Relaxed structures from a DFT study of these cases:
- MoCl5 adsorbed on a full inhibitor layer of CF3COOH (bound by CF3COOH → C2O2F3* + ½ H2; 5.6 per nm²) on bare TiN(100)
- the reaction MoCl5 → MoCl4* + Cl* at a full inhibitor layer of CF3COOH (bound by CF3COOH → C2O2F3* + ½ H2; 5.6 per nm²) on bare TiN(100)
- the reaction [C2F3O2]* + MoCl5 → Cl* + [C2F3O2]MoCl4* at a full inhibitor layer of CF3COOH (bound by CF3COOH → C2O2F3* + ½ H2; 5.6 per nm²) on bare TiN(100)
- MoCl5 adsorbed on a full inhibitor layer of CF3COOH (bound by CF3COOH → C2O2F3* + ½ H2; 5.6 per nm²), less one molecule per cell, on bare TiN(100)
- the reaction MoCl5 → MoCl4* + Cl* at a full inhibitor layer of CF3COOH (bound by CF3COOH → C2O2F3* + ½ H2; 5.6 per nm²), less one molecule per cell, on bare TiN(100)
- the reaction [C2F3O2]* + MoCl5 → Cl* + [C2F3O2]MoCl4* at a full inhibitor layer of CF3COOH (bound by CF3COOH → C2O2F3* + ½ H2; 5.6 per nm²), less one molecule per cell, on bare TiN(100)

They can include metastable forms and reference structures, such as a clean host or a free molecule. Learned potentials proposed many of the starting structures, and made any amorphous part.

A slab (C18F27N80O18Ti80), relaxed in r2SCAN+rVV10 with the first 80 atoms held:
223
Lattice="13.3585 0 0 0 13.3585 0 0 0 25" pbc="T T F"
N 0 0 6
N 6.679 0 6
Ti 4.676 0.668 6
Ti 11.355 0.668 6
N 2.672 1.336 6
N 9.351 1.336 6
Ti 0.668 2.004 6
Ti 7.347 2.004 6
N 5.343 2.672 6
N 12.023 2.672 6
Ti 3.34 3.34 6
Ti 10.019 3.34 6
N 1.336 4.008 6
N 8.015 4.008 6
Ti 6.011 4.676 6
Ti 12.691 4.676 6
N 4.008 5.343 6
N 10.687 5.343 6
Ti 2.004 6.011 6
Ti 8.683 6.011 6
N 0 6.679 6
N 6.679 6.679 6
Ti 4.676 7.347 6
Ti 11.355 7.347 6
N 2.672 8.015 6
N 9.351 8.015 6
Ti 0.668 8.683 6
Ti 7.347 8.683 6
N 5.343 9.351 6
N 12.023 9.351 6
Ti 3.34 10.019 6
Ti 10.019 10.019 6
N 1.336 10.687 6
N 8.015 10.687 6
Ti 6.011 11.355 6
Ti 12.691 11.355 6
N 4.008 12.023 6
N 10.687 12.023 6
Ti 2.004 12.691 6
Ti 8.683 12.691 6
Ti 0 0 8.112
Ti 6.679 0 8.112
N 4.676 0.668 8.112
N 11.355 0.668 8.112
Ti 2.672 1.336 8.112
Ti 9.351 1.336 8.112
N 0.668 2.004 8.112
N 7.347 2.004 8.112
Ti 5.343 2.672 8.112
Ti 12.023 2.672 8.112
N 3.34 3.34 8.112
N 10.019 3.34 8.112
Ti 1.336 4.008 8.112
Ti 8.015 4.008 8.112
N 6.011 4.676 8.112
N 12.691 4.676 8.112
Ti 4.008 5.343 8.112
Ti 10.687 5.343 8.112
N 2.004 6.011 8.112
N 8.683 6.011 8.112
Ti 0 6.679 8.112
Ti 6.679 6.679 8.112
N 4.676 7.347 8.112
N 11.355 7.347 8.112
Ti 2.672 8.015 8.112
Ti 9.351 8.015 8.112
N 0.668 8.683 8.112
N 7.347 8.683 8.112
Ti 5.343 9.351 8.112
Ti 12.023 9.351 8.112
N 3.34 10.019 8.112
N 10.019 10.019 8.112
Ti 1.336 10.687 8.112
Ti 8.015 10.687 8.112
N 6.011 11.355 8.112
N 12.691 11.355 8.112
Ti 4.008 12.023 8.112
Ti 10.687 12.023 8.112
N 2.004 12.691 8.112
N 8.683 12.691 8.112
Ti 4.68 0.671 10.23
Ti 11.354 0.677 10.223
Ti 0.671 1.984 10.222
Ti 7.337 2.006 10.231
Ti 3.356 3.325 10.223
Ti 10.023 3.344 10.226
N 1.336 4.006 10.237
Ti 6.012 4.678 10.23
Ti 12.664 4.664 10.226
N 4.011 5.339 10.248
Ti 2.026 6.022 10.219
Ti 8.686 6.003 10.231
N 13.357 6.681 10.237
Ti 4.673 7.345 10.219
Ti 11.34 7.361 10.224
N 2.669 8.018 10.246
Ti 0.664 8.704 10.223
Ti 7.354 8.682 10.224
Ti 3.341 10.013 10.226
Ti 10.017 10.017 10.221
Ti 6.005 11.353 10.223
Ti 12.697 11.361 10.23
N 10.688 12.024 10.247
Ti 2.002 12.681 10.232
Ti 8.684 12.695 10.219
N 6.679 -0.001 10.259
N 2.674 1.329 10.261
N 9.348 1.341 10.252
N 5.347 2.673 10.265
N 12.025 2.67 10.254
N 8.016 4.006 10.264
N 10.684 5.348 10.26
N 6.681 6.679 10.258
N 9.347 8.013 10.254
N 5.345 9.348 10.255
N 12.02 9.358 10.263
N 1.339 10.688 10.265
N 8.013 10.689 10.252
N 4.007 12.022 10.255
N -0.001 13.356 10.26
Ti 1.334 4.01 12.22
Ti 0.001 6.679 12.22
N 4.698 0.679 12.302
N 11.335 0.663 12.29
N 0.695 2.015 12.296
N 7.324 1.994 12.304
N 3.313 3.325 12.297
N 10.047 3.355 12.295
N 6.033 4.686 12.305
N 1.99 6.003 12.346
N 8.663 6 12.303
N 4.65 7.332 12.285
N 11.38 7.366 12.299
Ti 2.671 8.001 12.349
N 0.64 8.671 12.297
N 7.367 8.693 12.293
N 3.361 10.022 12.3
N 9.997 10.01 12.292
N 5.991 11.341 12.291
N 12.713 11.366 12.301
Ti 10.676 12.033 12.343
N 1.983 12.676 12.305
N 8.703 12.704 12.286
Ti 6.684 -0.001 12.369
Ti 13.355 0.004 12.371
Ti 2.677 1.321 12.376
Ti 9.354 1.337 12.355
Ti 5.337 2.688 12.388
Ti 12.028 2.679 12.367
Ti 8.02 4.002 12.381
N 12.702 4.684 12.364
Ti 3.995 5.347 12.352
Ti 10.698 5.352 12.378
Ti 6.676 6.677 12.366
Ti 9.353 8.012 12.364
Ti 5.341 9.345 12.363
Ti 12.01 9.372 12.383
Ti 1.346 10.668 12.388
Ti 8.014 10.683 12.355
Ti 4.008 12.014 12.36
O 10.834 11.781 14.346
O 13.212 0.353 14.411
O 2.864 0.974 14.419
O 9.228 1.64 14.369
O 12.225 2.38 14.384
O 5.135 3.05 14.435
O 8.223 3.657 14.407
O 4.099 5.051 14.361
O 10.55 5.713 14.404
O 6.507 7.003 14.387
O 9.498 7.706 14.384
O 2.488 8.241 14.356
O 5.498 9.02 14.385
O 11.858 9.776 14.436
O 1.52 10.274 14.44
O 7.875 10.998 14.368
O 3.88 12.321 14.369
O 6.875 13.019 14.398
C 12.784 1.404 14.944
C 8.771 2.66 14.938
C 4.561 4.041 14.947
C 10.018 6.712 14.946
C 6.015 8.019 14.937
C 1.951 9.212 14.946
C 11.424 10.843 14.935
C 7.393 12.01 14.933
C 3.413 13.334 14.945
C 11.713 11.101 16.435
C 3.624 0.001 16.477
C 13.05 1.607 16.453
C 8.961 2.727 16.47
C 4.281 3.995 16.468
C 9.96 6.708 16.491
C 6.116 8.071 16.478
C 1.726 8.982 16.462
C 7.4 11.962 16.478
F 0.685 2.506 16.557
F 0.438 8.625 16.629
F 13.033 11.259 16.579
F 4.779 0.646 16.715
F 3.235 3.174 16.652
F 9.894 3.649 16.731
F 7.284 8.651 16.793
F 11.11 12.214 16.85
F 3.95 5.193 16.936
F 8.822 6.107 16.87
F 2.484 7.988 16.914
F 6.301 11.311 16.88
F 8.469 11.304 16.925
F 9.365 1.563 16.962
F 10.995 6.052 17.008
F 6.096 6.852 17.006
F 9.959 7.945 16.971
F 5.128 8.787 17.004
F 3.715 12.128 16.965
F 7.389 13.178 17.007
F 0.057 0.487 17.055
F 2.647 0.636 17.108
F 11.983 2.098 17.073
F 7.831 3.085 17.074
F 5.315 3.529 17.153
F 1.972 10.071 17.176
F 11.319 10.089 17.199

A slab (C18Cl5F27MoN80O18Ti80, net moment 2 μB), relaxed in r2SCAN+rVV10 with the first 80 atoms held:
229
Lattice="13.3585 0 0 0 13.3585 0 0 0 30" pbc="T T F"
N 0 0 6
N 6.679 0 6
Ti 4.676 0.668 6
Ti 11.355 0.668 6
N 2.672 1.336 6
N 9.351 1.336 6
Ti 0.668 2.004 6
Ti 7.347 2.004 6
N 5.343 2.672 6
N 12.023 2.672 6
Ti 3.34 3.34 6
Ti 10.019 3.34 6
N 1.336 4.008 6
N 8.015 4.008 6
Ti 6.011 4.676 6
Ti 12.691 4.676 6
N 4.008 5.343 6
N 10.687 5.343 6
Ti 2.004 6.011 6
Ti 8.683 6.011 6
N 0 6.679 6
N 6.679 6.679 6
Ti 4.676 7.347 6
Ti 11.355 7.347 6
N 2.672 8.015 6
N 9.351 8.015 6
Ti 0.668 8.683 6
Ti 7.347 8.683 6
N 5.343 9.351 6
N 12.023 9.351 6
Ti 3.34 10.019 6
Ti 10.019 10.019 6
N 1.336 10.687 6
N 8.015 10.687 6
Ti 6.011 11.355 6
Ti 12.691 11.355 6
N 4.008 12.023 6
N 10.687 12.023 6
Ti 2.004 12.691 6
Ti 8.683 12.691 6
Ti 0 0 8.112
Ti 6.679 0 8.112
N 4.676 0.668 8.112
N 11.355 0.668 8.112
Ti 2.672 1.336 8.112
Ti 9.351 1.336 8.112
N 0.668 2.004 8.112
N 7.347 2.004 8.112
Ti 5.343 2.672 8.112
Ti 12.023 2.672 8.112
N 3.34 3.34 8.112
N 10.019 3.34 8.112
Ti 1.336 4.008 8.112
Ti 8.015 4.008 8.112
N 6.011 4.676 8.112
N 12.691 4.676 8.112
Ti 4.008 5.343 8.112
Ti 10.687 5.343 8.112
N 2.004 6.011 8.112
N 8.683 6.011 8.112
Ti 0 6.679 8.112
Ti 6.679 6.679 8.112
N 4.676 7.347 8.112
N 11.355 7.347 8.112
Ti 2.672 8.015 8.112
Ti 9.351 8.015 8.112
N 0.668 8.683 8.112
N 7.347 8.683 8.112
Ti 5.343 9.351 8.112
Ti 12.023 9.351 8.112
N 3.34 10.019 8.112
N 10.019 10.019 8.112
Ti 1.336 10.687 8.112
Ti 8.015 10.687 8.112
N 6.011 11.355 8.112
N 12.691 11.355 8.112
Ti 4.008 12.023 8.112
Ti 10.687 12.023 8.112
N 2.004 12.691 8.112
N 8.683 12.691 8.112
Ti 4.677 0.667 10.216
Ti 11.348 0.67 10.228
Ti 0.668 2.002 10.237
Ti 7.348 2 10.216
N 5.343 2.672 10.238
Ti 3.338 3.339 10.237
Ti 10.031 3.346 10.232
N 8.016 4.008 10.245
Ti 6.008 4.682 10.22
Ti 12.689 4.69 10.246
Ti 8.684 6.013 10.221
Ti 4.662 7.337 10.238
Ti 11.372 7.34 10.226
N 9.355 8.016 10.243
Ti 0.666 8.662 10.228
Ti 7.344 8.687 10.214
Ti 3.342 10.011 10.223
Ti 10.013 10.021 10.217
N 1.336 10.682 10.247
Ti 6.012 11.351 10.217
Ti 12.694 11.362 10.219
N 4.007 12.019 10.24
Ti 2.001 12.696 10.216
Ti 8.691 12.697 10.226
N 6.682 13.355 10.25
N 13.356 0.004 10.251
N 2.672 1.335 10.263
N 9.351 1.343 10.262
N 12.026 2.677 10.261
N 1.335 4.009 10.268
N 4.002 5.34 10.276
N 10.686 5.347 10.269
Ti 2.001 6.018 10.253
N 0.004 6.674 10.27
N 6.676 6.682 10.251
N 2.671 8.014 10.271
N 5.342 9.345 10.254
N 12.023 9.354 10.251
N 8.015 10.692 10.251
N 10.688 12.024 10.254
N 4.699 0.667 12.283
N 11.328 0.658 12.288
N 0.687 2.003 12.308
N 7.329 1.99 12.278
Ti 5.344 2.655 12.327
N 3.327 3.321 12.308
N 10.036 3.359 12.302
Ti 1.338 4.001 12.315
Ti 8.005 4.015 12.338
N 6.032 4.685 12.284
N 8.655 6.009 12.282
N 4.652 7.332 12.312
N 11.368 7.361 12.278
Ti 9.34 8.034 12.335
N 0.651 8.681 12.278
N 7.369 8.699 12.278
Ti 12.023 9.354 12.349
N 3.364 10.03 12.281
N 9.998 10.017 12.282
Ti 1.328 10.704 12.341
N 5.994 11.34 12.286
N 12.71 11.368 12.282
Ti 4.015 12.006 12.331
N 1.983 12.679 12.286
N 8.705 12.707 12.297
Ti 0.002 0.011 12.354
Ti 2.682 1.311 12.381
Ti 9.336 1.349 12.378
Ti 12.018 2.673 12.367
N 12.683 4.673 12.353
Ti 4.023 5.323 12.406
Ti 10.675 5.36 12.392
N 2.016 6.008 12.361
Ti 6.685 6.683 12.354
Ti 2.669 8.025 12.397
Ti 5.354 9.347 12.362
Ti 8.012 10.696 12.358
Ti 10.69 12.023 12.362
Ti 6.679 13.353 12.355
Ti -0.001 6.678 12.52
O 5.254 2.889 14.322
O 8.127 3.747 14.345
O 9.487 7.794 14.322
O 1.454 10.442 14.337
O 3.896 12.246 14.344
O 13.165 0.303 14.395
O 2.901 0.907 14.421
O 9.151 1.741 14.423
O 12.09 2.289 14.372
O 10.393 5.735 14.441
O 6.552 7.003 14.374
O 2.553 8.48 14.432
O 5.543 9.021 14.381
O 11.866 9.679 14.354
O 7.876 11.033 14.384
O 10.873 11.7 14.396
O 6.855 13.044 14.379
O 4.32 4.936 14.463
Cl 13.349 6.741 14.774
C 12.59 1.281 14.924
C 8.681 2.786 14.933
C 4.837 3.9 14.938
C 9.944 6.793 14.934
C 6.011 7.992 14.927
C 2.007 9.486 14.938
C 11.381 10.682 14.927
C 7.42 12.068 14.93
C 3.427 13.25 14.932
Cl 1.425 3.669 15.101
C 5.793 7.881 16.449
C 12.413 1.239 16.455
C 8.864 2.98 16.457
C 4.979 3.77 16.474
C 9.978 6.988 16.469
C 1.997 9.601 16.484
C 11.366 10.616 16.472
C 7.662 12.188 16.452
C 3.552 13.23 16.474
F 4.564 7.373 16.615
F 8.916 12.629 16.627
F 11.163 0.902 16.745
F 10.147 3.296 16.675
F 5.866 2.835 16.786
F 11.17 7.493 16.803
F 9.043 7.851 16.849
F 4.39 0.834 16.857
F 8.112 3.975 16.911
F 12.302 9.792 16.924
F 10.168 10.166 16.862
F 1.469 10.767 16.862
F 4.028 12.067 16.903
F 2.369 0.095 17.042
F 13.249 0.416 17.049
F 12.613 2.484 16.973
F 3.792 3.383 16.992
F 5.332 4.906 17.046
F 6.663 7.064 17.026
F 1.282 8.613 17.017
F 5.854 9.065 17.047
F 3.236 9.533 16.963
F 11.563 11.809 17.017
F 6.825 13.055 17.011
F 8.572 1.876 17.136
F 9.797 5.853 17.128
F 7.537 11.015 17.06
Mo 1.069 4.27 17.339
Cl 2.408 5.959 17.857
Cl 12.531 5.151 18.074
Cl 1.602 2.746 18.882

A slab (C18Cl5F27MoN80O18Ti80, net moment 2 μB), relaxed in r2SCAN+rVV10 with the first 80 atoms held:
229
Lattice="13.3585 0 0 0 13.3585 0 0 0 30" pbc="T T F"
N 0 0 6
N 6.679 0 6
Ti 4.676 0.668 6
Ti 11.355 0.668 6
N 2.672 1.336 6
N 9.351 1.336 6
Ti 0.668 2.004 6
Ti 7.347 2.004 6
N 5.343 2.672 6
N 12.023 2.672 6
Ti 3.34 3.34 6
Ti 10.019 3.34 6
N 1.336 4.008 6
N 8.015 4.008 6
Ti 6.011 4.676 6
Ti 12.691 4.676 6
N 4.008 5.343 6
N 10.687 5.343 6
Ti 2.004 6.011 6
Ti 8.683 6.011 6
N 0 6.679 6
N 6.679 6.679 6
Ti 4.676 7.347 6
Ti 11.355 7.347 6
N 2.672 8.015 6
N 9.351 8.015 6
Ti 0.668 8.683 6
Ti 7.347 8.683 6
N 5.343 9.351 6
N 12.023 9.351 6
Ti 3.34 10.019 6
Ti 10.019 10.019 6
N 1.336 10.687 6
N 8.015 10.687 6
Ti 6.011 11.355 6
Ti 12.691 11.355 6
N 4.008 12.023 6
N 10.687 12.023 6
Ti 2.004 12.691 6
Ti 8.683 12.691 6
Ti 0 0 8.112
Ti 6.679 0 8.112
N 4.676 0.668 8.112
N 11.355 0.668 8.112
Ti 2.672 1.336 8.112
Ti 9.351 1.336 8.112
N 0.668 2.004 8.112
N 7.347 2.004 8.112
Ti 5.343 2.672 8.112
Ti 12.023 2.672 8.112
N 3.34 3.34 8.112
N 10.019 3.34 8.112
Ti 1.336 4.008 8.112
Ti 8.015 4.008 8.112
N 6.011 4.676 8.112
N 12.691 4.676 8.112
Ti 4.008 5.343 8.112
Ti 10.687 5.343 8.112
N 2.004 6.011 8.112
N 8.683 6.011 8.112
Ti 0 6.679 8.112
Ti 6.679 6.679 8.112
N 4.676 7.347 8.112
N 11.355 7.347 8.112
Ti 2.672 8.015 8.112
Ti 9.351 8.015 8.112
N 0.668 8.683 8.112
N 7.347 8.683 8.112
Ti 5.343 9.351 8.112
Ti 12.023 9.351 8.112
N 3.34 10.019 8.112
N 10.019 10.019 8.112
Ti 1.336 10.687 8.112
Ti 8.015 10.687 8.112
N 6.011 11.355 8.112
N 12.691 11.355 8.112
Ti 4.008 12.023 8.112
Ti 10.687 12.023 8.112
N 2.004 12.691 8.112
N 8.683 12.691 8.112
N 13.356 0.003 10.248
Ti 4.677 0.668 10.213
Ti 11.347 0.669 10.224
Ti 0.668 2.002 10.234
Ti 7.347 2 10.214
N 5.343 2.672 10.237
Ti 3.338 3.338 10.233
Ti 10.03 3.344 10.227
N 8.016 4.008 10.244
Ti 6.009 4.682 10.219
Ti 12.689 4.687 10.241
Ti 2.001 6.019 10.249
Ti 8.682 6.013 10.219
Ti 4.663 7.338 10.234
Ti 11.371 7.342 10.223
N 9.354 8.016 10.247
Ti 0.665 8.664 10.224
Ti 7.347 8.686 10.214
Ti 3.342 10.012 10.22
Ti 10.013 10.02 10.218
N 1.335 10.683 10.246
Ti 6.011 11.35 10.215
Ti 12.693 11.36 10.216
N 4.007 12.019 10.239
Ti 2.001 12.695 10.212
Ti 8.691 12.696 10.223
N 6.681 13.356 10.248
N 2.672 1.336 10.26
N 9.351 1.341 10.26
N 12.026 2.676 10.263
N 1.335 4.009 10.265
N 4.002 5.341 10.273
N 10.686 5.346 10.264
N 0.003 6.675 10.266
N 6.676 6.682 10.252
N 2.671 8.014 10.27
N 5.342 9.346 10.252
N 12.022 9.354 10.251
N 8.016 10.69 10.251
N 10.687 12.023 10.254
N 4.698 0.669 12.283
N 11.328 0.657 12.287
N 0.688 2.005 12.308
N 7.328 1.991 12.278
Ti 5.343 2.657 12.324
N 3.327 3.322 12.307
N 10.038 3.356 12.299
Ti 1.337 4.007 12.311
Ti 8.004 4.015 12.337
N 6.03 4.685 12.289
N 12.684 4.67 12.35
N 8.655 6.009 12.282
N 4.652 7.333 12.311
N 11.366 7.361 12.274
Ti 9.343 8.024 12.347
N 0.651 8.683 12.276
N 7.37 8.698 12.283
N 3.362 10.031 12.282
N 9.997 10.016 12.287
Ti 1.333 10.7 12.341
N 5.994 11.342 12.284
N 12.709 11.368 12.282
Ti 4.012 12.012 12.331
N 1.984 12.679 12.286
N 8.704 12.707 12.297
Ti 0.005 0.006 12.352
Ti 2.682 1.315 12.378
Ti 9.336 1.351 12.378
Ti 12.022 2.665 12.375
Ti 4.025 5.322 12.398
Ti 10.681 5.351 12.383
N 2.014 6.009 12.36
Ti 6.682 6.688 12.358
Ti 2.668 8.024 12.397
Ti 5.351 9.351 12.356
Ti 12.022 9.36 12.353
Ti 8.013 10.695 12.359
Ti 10.69 12.025 12.365
Ti 6.679 13.353 12.352
Ti 13.354 6.684 12.513
O 5.248 2.889 14.332
O 8.127 3.744 14.345
O 9.504 7.752 14.345
O 1.449 10.434 14.34
O 3.886 12.257 14.345
O 13.161 0.273 14.376
O 2.887 0.917 14.414
O 9.14 1.733 14.417
O 12.092 2.26 14.379
O 10.408 5.69 14.412
O 6.531 7.015 14.382
O 2.536 8.467 14.43
O 5.527 9.035 14.372
O 11.856 9.686 14.358
O 7.855 11.029 14.383
O 10.849 11.701 14.402
O 6.839 13.042 14.373
O 4.3 4.932 14.466
Cl 13.325 6.76 14.754
C 12.561 1.23 14.921
C 8.659 2.771 14.933
C 4.814 3.895 14.941
C 9.959 6.737 14.932
C 5.976 8.002 14.925
C 1.973 9.462 14.941
C 11.334 10.671 14.933
C 7.377 12.053 14.929
C 3.394 13.251 14.93
Cl 1.396 3.708 15.135
C 12.298 1.111 16.434
C 5.687 7.879 16.433
C 8.773 2.919 16.469
C 4.936 3.772 16.479
C 9.995 6.861 16.473
F 4.467 7.326 16.524
C 1.895 9.535 16.489
C 11.21 10.538 16.469
C 7.535 12.136 16.463
C 3.424 13.201 16.475
F 11.017 0.784 16.612
F 10.012 9.989 16.724
F 8.775 12.573 16.721
F 5.751 2.793 16.82
F 10.048 3.16 16.781
F 11.145 7.442 16.828
F 4.198 0.824 16.942
F 8.037 3.938 16.906
F 8.992 7.617 16.907
F 1.326 10.678 16.873
F 3.905 12.042 16.911
F 2.196 0.015 16.96
F 13.065 0.201 17.01
F 12.513 2.288 17.038
F 3.707 3.444 16.998
F 5.327 4.891 17.049
F 1.183 8.516 16.968
F 5.671 9.059 17.037
F 3.115 9.481 17.019
F 12.161 9.752 16.958
F 7.381 10.948 17.034
F 6.662 12.987 16.995
F 8.381 1.811 17.094
F 9.921 5.68 17.069
F 6.552 7.093 17.058
F 11.273 11.703 17.093
Mo 1.365 4.296 17.4
Cl 12.707 5.077 17.896
Cl 2.539 5.997 18.218
Cl 1.599 2.63 18.869
